Relaxed crystal structures

CrC2O4F6 (R-3m), relaxed in r2SCAN+rVV10:
{"group": "R-3m", "cell": {"a": 5.574, "c": 21.855}, "sites": [["Cr", "3a", 0, 0, 0], ["O", "6c", 0, 0, 0.1635], ["C", "6c", 0, 0, 0.2167], ["O", "6c", 0, 0, 0.2698], ["F", "18h", 0.1461, 0.8539, 0.0457]]}

CrKr2F10 (R-3m), relaxed in r2SCAN+rVV10:
{"group": "R-3m", "cell": {"a": 5.537, "c": 25.125}, "sites": [["Cr", "3a", 0, 0, 0], ["F", "6c", 0, 0, 0.144], ["Kr", "6c", 0, 0, 0.2205], ["F", "6c", 0, 0, 0.2955], ["F", "18h", 0.1467, 0.8533, 0.04]]}

CrKr2F10 (R-3m), relaxed in r2SCAN+rVV10:
{"group": "R-3m", "cell": {"a": 5.218, "c": 40.452}, "sites": [["Cr", "3a", 0, 0, 0], ["F", "6c", 0, 0, 0.1558], ["Kr", "6c", 0, 0, 0.2036], ["F", "6c", 0, 0, 0.25], ["F", "18h", 0.8443, 0.1557, 0.0247]]}

CrKr2F10 (R-3m), relaxed in r2SCANh:
{"group": "R-3m", "cell": {"a": 5.717, "c": 25.692}, "sites": [["Cr", "3a", 0, 0, 0], ["F", "6c", 0, 0, 0.1472], ["Kr", "6c", 0, 0, 0.2211], ["F", "6c", 0, 0, 0.2936], ["F", "18h", 0.1411, 0.8589, 0.0388]]}

Ar2CrF10 (R-3m), relaxed in r2SCAN+rVV10:
{"group": "R-3m", "cell": {"a": 5.511, "c": 24.345}, "sites": [["Cr", "3a", 0, 0, 0], ["F", "6c", 0, 0, 0.1442], ["Ar", "6c", 0, 0, 0.2192], ["F", "6c", 0, 0, 0.2929], ["F", "18h", 0.1474, 0.8526, 0.0412]]}

Sr2Mg2CrH8 (R-3m), relaxed in r2SCAN+rVV10:
{"group": "R-3m", "cell": {"a": 4.674, "c": 26.125}, "sites": [["Cr", "3a", 0, 0, 0], ["Sr", "6c", 0, 0, 0.1147], ["H", "6c", 0, 0, 0.2183], ["Mg", "6c", 0, 0, 0.3076], ["H", "18h", 0.1708, 0.8292, 0.0365]]}
